Relaxed structures from a DFT study of interstitial Cu at the As core of the 90° Shockley partial in GaAs (F-43m)

They can include metastable forms and reference structures, such as a clean host or a free molecule. Learned potentials proposed many of the starting structures, and made any amorphous part.

The defect in the dipole's cell (As288CuGa288, charge -1), relaxed in r2SCAN:
577
Lattice="19.6274 -19.6999 0.0151 21.968 19.6999 -0.0305 0 0 16.0337" pbc="T T T"
As 20.427 -16.836 0.049
Ga 22.717 -16.001 0.031
As 15.68 -13.546 0.026
As 22.621 -13.543 0.017
Ga 18.001 -12.721 0.023
As 17.973 -10.259 0.012
As 10.979 -10.248 0.014
Ga 20.293 -9.44 0.006
As 20.332 -6.981 0.004
Ga 29.516 -6.2 -0.002
Ga 8.601 -6.119 0.014
Ga 15.709 -6.147 0.001
As 8.512 -3.662 0.02
As 22.773 -3.694 -0.005
Ga 3.83 -2.87 0.028
Ga 18.196 -2.875 -0.003
As 18.532 -0.43 -0.005
As 38.268 -0.44 0.03
As 35.44 2.832 0.04
Ga 30.555 3.654 -0.014
Ga 37.761 3.693 0.032
Ga 18.999 6.988 -0.016
Ga 32.93 6.967 -0.013
As 19.026 9.432 -0.013
As 25.946 9.435 -0.02
Ga 14.439 10.19 -0.018
Ga 21.324 10.26 -0.014
As 14.429 12.62 -0.007
As 21.295 12.71 -0.008
As 28.253 12.722 -0.02
Ga 23.595 13.539 -0.009
As 23.499 15.99 -0.002
Ga 18.887 16.797 -0.003
Ga 31.9 -3.053 0.092
As 3.482 -0.419 0.111
Ga 1.145 0.408 0.091
Ga 7.918 0.397 0.063
Ga 13.88 0.617 0.267
As 32.498 -0.679 0.492
Ga 11.641 0.609 1.304
As 34.692 -0.662 1.721
Ga 12.184 -6.056 1.943
As 12.246 -3.573 1.852
As 28.784 -0.441 1.949
Ga 24.324 0.423 1.941
As 10.964 2.931 1.892
Ga 8.702 7.019 1.942
As 19.152 -13.562 2.027
As 26.046 -13.503 1.989
Ga 14.455 -12.773 2.026
Ga 21.461 -12.728 2.019
As 14.463 -10.284 2.015
As 21.438 -10.27 2.008
As 28.306 -10.248 1.981
Ga 16.797 -9.451 2.018
Ga 30.611 -9.491 1.994
Ga 9.815 -9.388 2.022
Ga 23.742 -9.431 2.004
As 30.607 -7.06 2
As 16.844 -6.979 2.02
As 23.782 -6.977 1.999
As 9.833 -6.898 2.014
Ga 32.918 -6.363 2.037
Ga 19.181 -6.162 2.01
Ga 26.089 -6.156 1.989
As 5.041 -3.678 2.036
As 19.311 -3.701 2.013
As 26.197 -3.7 1.987
Ga 35.15 -3.071 1.993
Ga 21.65 -2.863 1.998
Ga 28.508 -2.898 1.989
Ga 14.688 -2.815 1.976
As 21.967 -0.414 1.985
Ga 17.494 0.407 2.021
As 31.63 2.821 2.016
As 4.244 2.867 2.014
As 17.709 2.866 1.99
As 24.609 2.874 1.965
Ga 34.072 3.577 2.004
Ga 20.013 3.695 1.99
Ga 26.968 3.685 1.95
Ga 6.494 3.755 1.966
Ga 13.207 3.819 1.961
As 34.077 6.075 1.986
As 13.268 6.237 1.987
As 20.124 6.15 1.989
As 27.07 6.152 1.969
Ga 15.576 6.972 1.988
Ga 22.433 6.981 1.987
Ga 29.408 6.982 1.976
As 15.59 9.402 1.986
As 22.474 9.438 1.992
As 29.453 9.455 1.983
Ga 17.876 10.232 1.993
Ga 24.789 10.265 1.989
As 17.847 12.675 1.995
As 24.77 12.724 1.996
Ga 20.129 13.52 1.996
Ga 27.088 13.56 1.996
As 20.029 15.964 2.004
Ga 22.303 16.808 1.998
As 21.955 19.256 2.026
As 16.951 -16.891 2.056
Ga 19.253 -16.018 2.053
As 32.92 -3.955 2.078
Ga 7.358 -2.796 2.07
As 15.206 -0.404 2.053
Ga 39.223 0.333 2.144
Ga 4.675 0.419 2.09
Ga 31.057 0.418 2.071
As 7.055 -0.341 2.212
As 11.754 -0.365 3.631
Ga 11.197 -2.755 3.912
As 14.281 2.868 3.949
Ga 9.856 3.802 3.923
As 9.845 6.233 3.934
As 20.443 -16.845 4.037
Ga 22.73 -15.999 4.031
As 15.603 -13.662 4.025
As 22.623 -13.544 4.017
Ga 17.943 -12.787 4.024
Ga 24.914 -12.707 4.006
As 10.975 -10.267 4.022
As 17.948 -10.311 4.015
As 24.884 -10.253 4.002
Ga 20.273 -9.468 4.011
Ga 13.3 -9.403 4.006
Ga 27.181 -9.431 3.988
As 20.327 -7.004 4.006
As 27.204 -6.983 3.994
As 13.326 -6.912 3.983
Ga 22.644 -6.158 4
Ga 29.51 -6.201 3.998
Ga 15.682 -6.121 4.019
Ga 8.679 -6.006 4.027
As 36.306 -3.777 4.02
As 15.779 -3.653 4.027
As 22.775 -3.701 3.995
As 29.576 -3.748 3.997
As 8.71 -3.5 4.035
Ga 31.869 -2.965 4.032
Ga 3.797 -2.886 4.029
Ga 18.16 -2.858 4.011
Ga 25.095 -2.862 3.99
As 32.042 -0.492 4.027
As 37.92 -0.472 4.037
As 3.459 -0.431 4.032
As 25.378 -0.41 3.972
Ga 34.38 0.34 4.014
Ga 1.133 0.393 4.028
Ga 14.052 0.392 4.041
Ga 20.851 0.414 4.013
Ga 27.696 0.439 3.959
As 35.19 2.701 4.016
As 21.142 2.865 3.991
As 28.083 2.876 3.982
As 7.575 2.995 3.993
Ga 37.656 3.535 4.01
Ga 16.577 3.68 3.991
Ga 23.472 3.7 3.982
Ga 30.455 3.698 3.997
As 16.679 6.135 3.997
As 23.589 6.161 3.987
As 30.554 6.156 3.998
Ga 32.914 6.939 3.996
Ga 12.135 7.016 3.989
Ga 18.979 6.959 3.995
Ga 25.918 6.988 3.983
As 12.133 9.441 3.99
As 19.012 9.411 3.998
As 25.968 9.455 3.991
Ga 14.453 10.164 4
Ga 21.311 10.245 3.998
Ga 28.298 10.301 3.995
As 14.451 12.579 4.008
As 21.279 12.698 4.002
As 28.312 12.782 3.996
Ga 16.704 13.48 4.002
Ga 23.58 13.524 3.999
As 23.471 15.975 4.003
Ga 18.924 16.877 4.008
As 18.507 -0.413 4.067
Ga 8.085 0.609 4.296
Ga 10.319 0.602 5.331
Ga 39.251 0.332 5.91
Ga 31.002 0.439 5.948
As 10.942 2.927 5.904
As 16.947 -16.894 6.031
Ga 19.252 -16.023 6.024
As 19.15 -13.564 6.024
As 26.042 -13.503 6.022
Ga 14.449 -12.779 6.019
Ga 21.461 -12.73 6.018
As 14.46 -10.291 6.003
As 21.436 -10.271 6.014
As 28.306 -10.256 5.987
Ga 16.796 -9.462 6.013
Ga 30.604 -9.479 6.001
Ga 9.814 -9.399 6.026
Ga 23.74 -9.43 6.002
As 30.603 -7.052 6.002
As 16.847 -6.994 6.005
As 23.777 -6.975 6.004
As 9.831 -6.908 6.028
Ga 32.914 -6.358 6.006
Ga 19.182 -6.171 6.006
Ga 12.178 -6.061 6.006
Ga 26.084 -6.15 5.996
As 32.912 -3.95 5.998
As 5.015 -3.706 6.021
As 19.314 -3.713 6
As 26.188 -3.695 5.998
As 12.233 -3.573 6.004
Ga 35.146 -3.082 6.047
Ga 21.651 -2.874 5.997
Ga 28.497 -2.883 5.99
Ga 7.318 -2.815 6.018
As 21.965 -0.426 6.002
As 28.724 -0.424 5.993
Ga 24.281 0.43 5.984
As 31.609 2.826 6.001
As 4.236 2.871 6.021
As 17.689 2.858 6.002
As 24.595 2.877 5.997
Ga 34.057 3.574 6.016
Ga 13.231 3.716 5.963
Ga 20.006 3.68 5.995
Ga 26.943 3.704 6
Ga 6.497 3.756 6.02
As 20.12 6.139 5.997
As 34.07 6.07 6.013
As 13.256 6.166 5.98
As 27.06 6.163 6.001
Ga 8.705 7.005 5.953
Ga 15.555 6.96 6.005
Ga 22.431 6.97 5.994
Ga 29.403 6.973 6.017
As 15.576 9.401 6.021
As 22.471 9.427 5.999
As 29.452 9.449 6.009
Ga 17.87 10.226 6.004
Ga 24.785 10.252 5.998
As 17.842 12.672 6.011
As 24.76 12.708 6
Ga 20.127 13.52 6.01
Ga 27.074 13.541 5.996
As 20.027 15.967 6.012
Ga 22.306 16.813 6.012
As 22 19.266 6.012
Ga 14.642 -2.788 6.053
As 6.766 -0.405 6.097
Ga 4.487 0.408 6.064
Ga 17.313 0.412 6.065
As 14.922 -0.336 6.193
As 34.683 -0.674 6.309
As 32.468 -0.677 7.51
As 10.208 -0.392 7.636
Ga 10.823 -2.78 7.912
Ga 9.871 3.777 7.923
As 20.428 -16.836 8.035
Ga 22.718 -16 8.031
As 15.67 -13.555 8.024
As 22.621 -13.542 8.022
Ga 17.994 -12.727 8.027
Ga 24.903 -12.677 8.012
As 10.973 -10.267 8.035
As 17.967 -10.266 8.022
As 24.88 -10.233 8.008
Ga 13.31 -9.437 8.009
Ga 20.288 -9.444 8.018
Ga 27.183 -9.428 7.99
As 13.356 -6.961 7.987
As 20.325 -6.986 8.016
As 27.206 -6.982 7.995
Ga 15.704 -6.154 8.012
Ga 22.642 -6.157 8.009
Ga 29.508 -6.192 7.998
Ga 8.601 -6.121 8.034
As 8.513 -3.664 8.037
As 15.831 -3.696 8.006
As 22.759 -3.701 8.008
As 29.564 -3.743 7.994
Ga 31.878 -3.046 7.984
Ga 3.831 -2.87 8.04
Ga 18.19 -2.88 8.009
Ga 25.075 -2.863 7.999
As 18.523 -0.434 8.008
As 25.345 -0.414 7.999
As 38.262 -0.442 8.021
Ga 20.841 0.413 7.993
Ga 27.671 0.404 8.018
As 28.084 2.846 8.011
As 35.419 2.817 7.991
As 7.63 2.88 8
As 21.131 2.862 8.005
As 14.355 2.999 8.001
Ga 30.468 3.619 8.006
Ga 16.637 3.746 8.006
Ga 23.461 3.699 8.008
Ga 37.753 3.685 7.992
As 30.569 6.103 8.033
As 9.84 6.213 7.953
As 16.709 6.181 8.008
As 23.576 6.155 8.006
Ga 32.913 6.941 8.012
Ga 12.137 6.992 7.979
Ga 19.003 6.986 8.002
Ga 25.903 6.974 8.012
As 12.133 9.426 7.982
As 19.028 9.431 8.007
As 25.946 9.434 8.01
Ga 14.429 10.222 8.022
Ga 21.326 10.257 8.005
Ga 28.272 10.254 8.019
As 14.405 12.666 8.046
As 21.295 12.708 8.009
As 28.254 12.719 8.009
Ga 16.701 13.454 8.029
Ga 23.596 13.536 8.007
As 23.5 15.988 8.008
Ga 18.877 16.794 8.021
As 36.258 -3.807 8.076
As 3.482 -0.419 8.109
Ga 1.146 0.408 8.055
Ga 7.919 0.397 8.077
Ga 35.963 0.392 8.095
Ga 13.883 0.617 8.283
Ga 11.643 0.611 9.32
Ga 32.789 0.41 9.646
As 12.246 -3.578 9.868
As 28.894 -0.474 9.898
As 10.964 2.934 9.91
As 16.978 -16.823 10.04
Ga 19.285 -15.994 10.04
As 19.171 -13.539 10.031
As 26.049 -13.498 10
Ga 14.498 -12.738 10.037
Ga 21.477 -12.719 10.026
As 14.475 -10.261 10.024
As 21.443 -10.263 10.02
As 28.315 -10.239 9.991
Ga 30.626 -9.477 9.997
Ga 9.815 -9.399 10.043
Ga 16.81 -9.436 10.03
Ga 23.745 -9.431 10.016
As 16.845 -6.97 10.032
As 23.777 -6.98 10.011
As 30.619 -7.044 9.996
As 9.833 -6.906 10.032
Ga 19.182 -6.159 10.023
Ga 26.083 -6.164 10
Ga 12.183 -6.062 9.958
As 19.303 -3.7 10.028
As 26.184 -3.714 9.99
Ga 21.639 -2.866 10.013
Ga 28.483 -2.883 10.001
Ga 14.687 -2.819 9.992
As 21.908 -0.414 10.023
Ga 17.492 0.401 10.04
Ga 24.237 0.425 9.998
Ga 39.342 0.428 10.023
As 31.823 2.75 9.976
As 4.239 2.872 10.022
As 17.708 2.859 10.01
As 24.606 2.87 10.015
Ga 34.273 3.627 10.034
Ga 20.009 3.69 10.012
Ga 26.978 3.682 10.029
Ga 6.492 3.759 9.977
Ga 13.207 3.822 9.978
As 20.124 6.145 10.007
As 27.067 6.146 10.021
As 34.125 6.102 10.01
As 13.266 6.242 10.004
Ga 29.419 6.933 10.042
Ga 8.706 7.027 9.953
Ga 15.571 6.985 10.009
Ga 22.43 6.981 10.009
As 15.584 9.421 10.014
As 22.475 9.438 10.01
As 29.461 9.422 10.024
Ga 17.88 10.227 10.016
Ga 24.787 10.27 10.012
As 17.855 12.669 10.027
As 24.772 12.728 10.013
Ga 20.135 13.518 10.014
Ga 27.088 13.568 10.016
As 20.037 15.971 10.019
Ga 22.315 16.81 10.01
As 22.016 19.269 10.021
Ga 32.885 -6.187 10.061
As 5.042 -3.672 10.05
As 32.822 -3.715 10.127
Ga 35.108 -2.965 10.065
Ga 7.359 -2.792 10.085
As 15.204 -0.407 10.071
Ga 4.671 0.425 10.094
As 34.962 -0.483 10.156
As 7.051 -0.337 10.225
Cu 30.732 0.702 10.842
As 11.752 -0.365 11.647
Ga 11.197 -2.756 11.929
Ga 27.695 0.313 11.869
Ga 9.853 3.809 11.939
Ga 22.73 -15.998 12.046
As 15.703 -13.525 12.043
As 22.62 -13.546 12.033
Ga 18.021 -12.71 12.039
Ga 24.911 -12.719 12.021
As 10.981 -10.276 12.038
As 17.983 -10.254 12.031
As 24.871 -10.272 12.018
Ga 27.166 -9.467 12.002
Ga 13.308 -9.4 12.023
Ga 20.301 -9.439 12.026
As 20.336 -6.984 12.022
As 27.167 -7.034 12.006
As 13.327 -6.91 11.999
Ga 29.475 -6.308 12.004
Ga 22.649 -6.155 12.014
Ga 15.684 -6.119 12.037
Ga 8.68 -6.004 12.042
As 29.462 -3.896 11.989
As 36.275 -3.758 12.046
As 15.778 -3.652 12.045
As 22.766 -3.703 12.009
Ga 3.804 -2.876 12.043
Ga 18.159 -2.86 12.032
Ga 25.082 -2.879 11.991
As 3.471 -0.421 12.048
As 25.354 -0.433 11.98
Ga 1.156 0.42 12.042
As 28.165 2.767 12.005
As 14.277 2.868 11.966
As 21.134 2.865 12.017
As 7.57 3.002 12.009
Ga 16.572 3.676 12.006
Ga 23.461 3.705 12.009
Ga 37.804 3.724 12.027
As 30.616 6.01 12.022
As 16.678 6.131 12.008
As 9.845 6.243 11.95
As 23.583 6.165 12.011
Ga 32.942 6.927 12.022
Ga 12.136 7.03 12.005
Ga 18.978 6.951 12.011
Ga 25.909 6.997 12.011
As 19.018 9.401 12.013
As 12.132 9.459 12.005
As 25.967 9.462 12.012
Ga 14.437 10.228 12.007
Ga 21.313 10.245 12.013
Ga 28.299 10.304 12.012
As 14.424 12.667 12.014
As 21.288 12.699 12.016
As 28.313 12.786 12.012
Ga 16.707 13.49 12.022
Ga 23.586 13.531 12.014
As 23.48 15.984 12.017
Ga 18.901 16.814 12.024
As 20.437 -16.827 12.052
As 8.71 -3.497 12.051
As 18.492 -0.415 12.096
As 38.303 -0.417 12.052
Ga 14.049 0.391 12.059
Ga 20.828 0.415 12.053
Ga 36.025 0.477 12.083
As 35.484 2.884 12.057
Ga 30.624 3.473 12.114
Ga 31.655 -2.966 12.191
Ga 8.078 0.614 12.311
As 31.128 -0.593 12.77
Ga 10.314 0.603 13.346
As 28.85 -0.629 13.817
As 10.938 2.93 13.919
As 26.042 -13.501 14.042
Ga 14.521 -12.703 14.047
Ga 21.476 -12.724 14.043
As 21.438 -10.268 14.034
As 28.312 -10.251 14.007
As 14.493 -10.237 14.027
Ga 30.615 -9.468 14.028
Ga 9.817 -9.398 14.036
Ga 16.825 -9.427 14.035
Ga 23.738 -9.442 14.022
As 16.862 -6.969 14.027
As 23.762 -6.993 14.022
As 30.617 -7.039 14.027
As 9.832 -6.907 14.042
Ga 32.919 -6.279 14.044
Ga 19.196 -6.156 14.027
Ga 26.067 -6.198 14.015
Ga 12.18 -6.062 14.024
As 26.132 -3.754 14.012
As 5.014 -3.698 14.038
As 19.323 -3.702 14.021
As 12.233 -3.574 14.021
Ga 28.434 -3.028 13.992
Ga 21.661 -2.868 14.018
Ga 35.125 -2.928 14.029
Ga 7.318 -2.811 14.035
As 34.901 -0.456 13.97
As 21.982 -0.421 14.024
Ga 24.305 0.428 13.996
As 4.227 2.876 14.045
As 17.682 2.856 14.018
As 24.618 2.875 13.999
Ga 13.227 3.72 13.979
Ga 19.996 3.681 14.014
Ga 26.984 3.679 13.978
Ga 6.493 3.757 14.041
As 20.115 6.139 14.016
As 27.074 6.145 13.999
As 13.252 6.172 13.995
As 34.164 6.162 14.03
Ga 29.423 6.942 13.996
Ga 8.707 7.01 13.974
Ga 15.552 6.963 14.005
Ga 22.423 6.976 14.01
As 15.576 9.406 14.006
As 22.47 9.432 14.015
As 29.461 9.429 14.002
Ga 17.873 10.218 14.011
Ga 24.781 10.262 14.012
As 17.856 12.663 14.011
As 24.76 12.717 14.016
Ga 20.137 13.521 14.021
Ga 27.074 13.551 14.008
As 20.043 15.975 14.026
Ga 22.322 16.817 14.029
As 22.067 19.281 14.047
As 16.981 -16.827 14.079
Ga 19.286 -15.998 14.067
As 19.17 -13.542 14.051
As 32.904 -3.849 14.068
Ga 14.642 -2.789 14.073
As 6.761 -0.401 14.118
Ga 4.481 0.413 14.093
Ga 17.306 0.412 14.091
Ga 39.376 0.426 14.071
As 31.956 2.803 14.132
Ga 34.271 3.705 14.07
As 14.917 -0.337 14.214
Ga 32.634 0.409 14.349
As 10.206 -0.391 15.651
Ga 10.822 -2.779 15.929
Ga 27.858 0.411 15.919
Ga 9.869 3.776 15.941
Ga 24.903 -12.678 16.035
As 24.88 -10.235 16.03
Ga 13.318 -9.424 16.035
Ga 27.184 -9.431 16.012
As 13.36 -6.951 16.009
As 27.209 -6.985 16.02
Ga 22.65 -6.153 16.03
As 29.578 -3.75 16.022
As 36.273 -3.804 16.006
As 15.836 -3.691 16.027
Ga 25.095 -2.863 16.018
As 25.478 -0.418 15.953
Ga 20.856 0.413 16.012
Ga 35.973 0.402 15.964
As 7.628 2.88 16.019
As 21.133 2.864 16.014
As 28.162 2.857 15.967
As 14.352 2.999 16.016
Ga 16.633 3.749 16.019
Ga 23.463 3.701 16
As 30.587 6.129 16.006
As 9.838 6.211 15.973
As 16.706 6.183 16.013
As 23.576 6.157 16.012
Ga 12.134 6.991 15.999
Ga 25.905 6.975 16.004
As 12.132 9.424 16.008
Ga 28.272 10.259 16.008
Ga 16.708 13.456 16.01
